Relaxed crystal structures

Nb36N37 (P-6m2), no spin, relaxed in r2SCAN:
{"group": "P-6m2", "cell": {"a": 8.911, "c": 11.535}, "sites": [["N", "1a", 0, 0, 0], ["Nb", "3j", 0.1189, 0.8811, 0], ["Nb", "3j", 0.4447, 0.5553, 0], ["Nb", "3j", 0.7777, 0.2223, 0], ["Nb", "6n", 0.1111, 0.8889, 0.2504], ["Nb", "6n", 0.4441, 0.5559, 0.251], ["Nb", "6n", 0.7771, 0.2229, 0.2517], ["Nb", "3k", 0.1111, 0.8889, 0.5], ["Nb", "3k", 0.4444, 0.5556, 0.5], ["Nb", "3k", 0.7778, 0.2222, 0.5], ["N", "6n", 0.2241, 0.7759, 0.1272], ["N", "6n", 0.556, 0.444, 0.1253], ["N", "6n", 0.8816, 0.1184, 0.1344], ["N", "6n", 0.2222, 0.7778, 0.3755], ["N", "6n", 0.555, 0.445, 0.3763], ["N", "6n", 0.8889, 0.1111, 0.3759]]}
